Relaxed structures: Im-3m Mo(100) on R-3 Y6WO12(01-12)

6 cells of Mo(100) on 1 of Y6WO12(01-12), with [001] along [01-1-1]; the film is strained by +3.1% and +1.9% in the plane and −1.5% along its normal. The learned potential PET-MAD placed the film on the substrate, for up to three pairs of terminations. DFT then relaxed up to 6 Å on each side of the interface, with the rest of the substrate held and the rest of the film rigid, and the same atoms of each slab alone.

The interface (Mo48O60W5Y30), relaxed in r2SCAN+rVV10:
143
Lattice="6.4185 0 0 0 9.7368 0 0 0 46.08" pbc="T T F"
O 6.116 1.258 6.738
Y 6.283 9.087 7.557
O 2.111 8.631 7.765
Y 0.535 2.374 8.248
O 6.152 7.045 8.22
O 2.733 1.651 8.273
Y 1.646 6.368 8.961
O 4.524 9.268 9.024
O 1.423 4.129 9.2
O 3.716 5.506 9.171
W 2.695 9.717 9.167
O 0.73 0.428 9.395
Y 3.487 3.418 9.621
O 5.558 2.807 9.941
Y 4.873 7.079 10.05
O 2.448 8.135 10.302
O 3.169 1.045 10.752
O 0.381 6.11 10.76
Y 5.491 0.79 11.05
Y 0.536 4.03 11.35
O 5.745 8.457 11.649
O 2.902 3.747 11.756
O 3.763 6.407 12.174
O 0.501 2.033 12.283
Y 1.268 7.479 12.25
Y 2.526 1.447 12.943
O 5.376 4.354 13.081
O 4.63 0.777 13.155
W 3.518 4.868 13.25
O 2.406 8.96 13.345
O 1.66 5.382 13.42
Y 4.51 8.29 13.557
O 0.095 7.718 14.194
Y 5.769 2.277 14.251
O 3.3 3.273 14.324
O 1.274 1.242 14.843
O 4.08 5.95 14.753
Y 0.039 5.698 15.11
Y 1.545 8.907 15.46
O 0.31 3.626 15.727
O 3.923 8.655 15.817
O 4.702 1.595 16.246
Y 2.234 2.592 16.319
O 1.489 6.888 16.376
Y 3.493 6.315 17.013
O 5.596 5.646 17.225
O 6.343 9.223 17.15
W 4.485 0 17.32
O 3.373 4.091 17.415
O 2.627 0.514 17.489
Y 5.477 3.422 17.627
O 1.062 2.849 18.263
Y 0.318 7.145 18.32
O 4.267 8.141 18.393
O 5.047 1.081 18.823
O 2.241 6.111 18.913
Y 1.006 0.83 19.179
Y 2.512 4.038 19.53
O 1.277 8.495 19.796
O 4.889 3.787 19.886
O 5.669 6.464 20.316
O 2.456 2.019 20.446
Y 3.2 7.46 20.389
Y 4.46 1.447 21.082
O 0.891 4.354 21.22
O 0.145 0.777 21.294
W 5.452 4.868 21.389
O 4.34 8.96 21.484
O 3.594 5.382 21.559
Y 0.025 8.29 21.696
O 2.026 7.69 22.322
Y 1.313 2.277 22.38
O 5.217 3.287 22.444
O 5.984 5.962 22.893
O 3.221 1.259 22.967
Y 1.941 5.676 23.22
Y 3.463 8.884 23.579
O 2.215 3.616 23.956
O 5.766 8.529 24.027
O 0.16 1.655 24.288
Y 4.175 2.662 24.493
O 3.344 6.79 24.588
O 1.763 9.309 25.001
Y 5.359 6.328 25.168
W 6.327 0.104 25.329
O 1.03 5.673 25.281
O 4.487 0.551 25.426
O 5.316 4.2 25.429
Y 0.956 3.499 25.801
O 3.035 2.628 26.538
Y 2.036 7.048 26.489
O 0.152 8.432 26.731
Y 2.666 0.508 26.814
O 0.426 1.331 26.802
O 3.723 8.298 26.963
Mo 3.467 2.692 28.591
Mo 0.391 1.904 28.781
Mo 0.177 8.502 28.825
Mo 0.28 5.199 28.866
Mo 3.64 5.216 28.881
Mo 3.851 8.339 28.88
Mo 1.979 0.424 30.138
Mo 5.208 0.468 30.19
Mo 1.985 6.884 30.198
Mo 1.907 3.683 30.256
Mo 5.239 3.663 30.262
Mo 5.249 6.85 30.302
Mo 3.575 2.044 31.747
Mo 0.371 2.023 31.832
Mo 3.575 8.526 31.835
Mo 0.396 8.55 31.827
Mo 0.392 5.289 31.878
Mo 3.583 5.28 31.852
Mo 1.992 0.425 33.313
Mo 5.191 0.415 33.313
Mo 1.981 3.658 33.336
Mo 5.196 3.655 33.337
Mo 1.986 6.92 33.337
Mo 5.201 6.915 33.345
Mo 0.377 2.034 34.902
Mo 3.587 2.034 34.902
Mo 0.377 5.279 34.902
Mo 3.587 5.279 34.902
Mo 0.377 8.525 34.902
Mo 3.587 8.525 34.902
Mo 1.985 0.414 36.408
Mo 5.194 0.414 36.408
Mo 1.985 3.66 36.408
Mo 5.194 3.66 36.408
Mo 1.985 6.905 36.408
Mo 5.194 6.905 36.408
Mo 0.38 2.035 38.044
Mo 3.59 2.035 38.044
Mo 0.38 5.281 38.044
Mo 3.59 5.281 38.044
Mo 0.38 8.527 38.044
Mo 3.59 8.527 38.044
Mo 1.99 0.418 39.335
Mo 5.199 0.418 39.335
Mo 1.99 3.663 39.335
Mo 5.199 3.663 39.335
Mo 1.99 6.909 39.335
Mo 5.199 6.909 39.335

The strained slab of Im-3m Mo(100) alone (Mo48), relaxed in r2SCAN+rVV10:
48
Lattice="6.4185 0 0 0 9.7368 0 0 0 24" pbc="T T F"
Mo 0.367 2.077 6.784
Mo 3.576 2.077 6.784
Mo 0.367 5.323 6.784
Mo 3.576 5.323 6.784
Mo 0.367 8.568 6.784
Mo 3.576 8.568 6.784
Mo 1.968 0.451 8.095
Mo 5.177 0.451 8.095
Mo 1.968 3.697 8.095
Mo 5.177 3.697 8.095
Mo 1.968 6.942 8.095
Mo 5.177 6.942 8.095
Mo 0.363 2.074 9.726
Mo 3.573 2.074 9.726
Mo 0.363 5.319 9.726
Mo 3.573 5.319 9.726
Mo 0.363 8.565 9.726
Mo 3.573 8.565 9.726
Mo 1.967 0.451 11.206
Mo 5.176 0.451 11.206
Mo 1.967 3.696 11.206
Mo 5.176 3.696 11.206
Mo 1.967 6.942 11.206
Mo 5.176 6.942 11.206
Mo 0.362 2.074 12.789
Mo 3.571 2.074 12.789
Mo 0.362 5.319 12.789
Mo 3.571 5.319 12.789
Mo 0.362 8.565 12.789
Mo 3.571 8.565 12.789
Mo 1.97 0.454 14.294
Mo 5.179 0.454 14.294
Mo 1.97 3.699 14.294
Mo 5.179 3.699 14.294
Mo 1.97 6.945 14.294
Mo 5.179 6.945 14.294
Mo 0.365 2.075 15.93
Mo 3.574 2.075 15.93
Mo 0.365 5.321 15.93
Mo 3.574 5.321 15.93
Mo 0.365 8.566 15.93
Mo 3.574 8.566 15.93
Mo 1.974 0.457 17.222
Mo 5.184 0.457 17.222
Mo 1.974 3.703 17.222
Mo 5.184 3.703 17.222
Mo 1.974 6.949 17.222
Mo 5.184 6.949 17.222

The interface (Mo48O60W5Y30), relaxed in r2SCAN+rVV10:
143
Lattice="6.4185 0 0 0 9.7368 0 0 0 46.08" pbc="T T F"
Y 4.757 5.492 6.923
O 5.141 3.493 7.174
O 2.298 8.449 7.567
O 6.058 6.76 7.792
O 2.605 1.571 7.859
Y 0.389 2.398 8.126
O 3.641 5.606 8.663
Y 1.548 6.46 8.733
W 2.592 9.689 8.847
O 1.448 4.049 8.937
O 4.447 9.332 9
Y 3.52 3.224 9.233
O 0.802 0.462 9.311
O 5.582 2.84 9.857
Y 4.769 7.244 9.883
O 2.404 8.078 10.101
O 3.182 1.252 10.453
O 0.284 6.129 10.479
Y 5.463 0.798 10.818
Y 0.582 4.056 11.163
O 5.742 8.454 11.427
O 2.951 3.86 11.452
O 3.769 6.449 11.919
Y 1.265 7.478 12.002
O 0.52 2.073 12.088
Y 2.526 1.447 12.691
O 5.376 4.354 12.828
O 4.63 0.777 12.903
W 3.518 4.868 12.998
O 2.406 8.96 13.093
O 1.66 5.382 13.167
Y 4.51 8.29 13.305
O 0.095 7.718 13.941
Y 5.769 2.277 13.999
O 3.3 3.273 14.071
O 4.08 5.95 14.501
O 1.274 1.242 14.591
Y 0.039 5.698 14.857
Y 1.545 8.907 15.208
O 0.31 3.626 15.474
O 3.923 8.655 15.564
O 4.702 1.595 15.994
Y 2.234 2.592 16.067
O 1.489 6.888 16.124
Y 3.493 6.315 16.76
O 6.343 9.223 16.898
O 5.596 5.646 16.972
W 4.485 0 17.067
O 2.627 0.514 17.237
O 3.373 4.091 17.162
Y 5.477 3.422 17.374
O 1.062 2.849 18.011
Y 0.318 7.145 18.068
O 4.267 8.141 18.141
O 5.047 1.081 18.57
O 2.241 6.111 18.66
Y 1.006 0.83 18.927
Y 2.512 4.038 19.278
O 1.277 8.495 19.544
O 4.889 3.787 19.634
O 5.669 6.464 20.063
Y 3.2 7.46 20.136
O 2.456 2.019 20.193
Y 4.46 1.447 20.83
O 0.145 0.777 21.042
O 0.891 4.354 20.967
W 5.452 4.868 21.137
O 4.34 8.96 21.232
O 3.594 5.382 21.306
Y 0.025 8.29 21.444
Y 1.27 2.302 22.119
O 2.023 7.678 22.057
O 5.221 3.254 22.189
O 3.178 1.27 22.681
O 6.021 5.929 22.652
Y 1.981 5.704 23.009
Y 3.462 8.931 23.322
O 2.274 3.624 23.717
O 5.824 8.54 23.745
O 0.19 1.674 24.089
Y 4.183 2.474 24.177
O 3.388 6.927 24.273
Y 5.435 6.498 24.866
O 1.715 9.268 24.876
O 4.488 0.405 25.123
O 5.354 4.158 25.067
W 6.351 0.13 25.199
O 1.106 5.743 25.184
Y 1.058 3.418 25.536
Y 2.135 7.378 26.101
O 2.981 2.653 26.392
O 6.314 8.248 26.436
O 0.101 1.347 26.669
O 3.943 6.201 26.799
Y 4.458 4.096 26.975
Mo 2.94 2.178 28.531
Mo 0.031 2.253 28.548
Mo 6.244 8.81 28.465
Mo 0.125 5.68 28.715
Mo 3.237 5.986 28.729
Mo 3.453 9.219 28.68
Mo 1.549 0.83 30.039
Mo 1.628 4.099 29.963
Mo 1.607 7.408 30.007
Mo 4.817 0.939 30.079
Mo 4.859 4.146 30.052
Mo 4.837 7.441 30.076
Mo 0.003 2.541 31.636
Mo 3.222 2.54 31.618
Mo 0.01 5.76 31.653
Mo 3.212 5.759 31.677
Mo 0.003 9.012 31.656
Mo 3.196 9.006 31.654
Mo 1.595 0.906 33.137
Mo 1.61 4.148 33.122
Mo 1.611 7.385 33.139
Mo 4.823 7.391 33.149
Mo 4.807 0.917 33.151
Mo 4.816 4.156 33.152
Mo 0.004 2.529 34.719
Mo 3.213 2.529 34.719
Mo 0.004 5.775 34.719
Mo 3.213 5.775 34.719
Mo 0.004 9.02 34.719
Mo 3.213 9.02 34.719
Mo 1.612 0.909 36.224
Mo 4.821 0.909 36.224
Mo 1.612 4.155 36.224
Mo 4.821 4.155 36.224
Mo 1.612 7.401 36.224
Mo 4.821 7.401 36.224
Mo 0.007 2.531 37.86
Mo 3.216 2.531 37.86
Mo 0.007 5.776 37.86
Mo 3.216 5.776 37.86
Mo 0.007 9.022 37.86
Mo 3.216 9.022 37.86
Mo 1.616 0.913 39.152
Mo 4.826 0.913 39.152
Mo 1.616 4.159 39.152
Mo 4.826 4.159 39.152
Mo 1.616 7.404 39.152
Mo 4.826 7.404 39.152
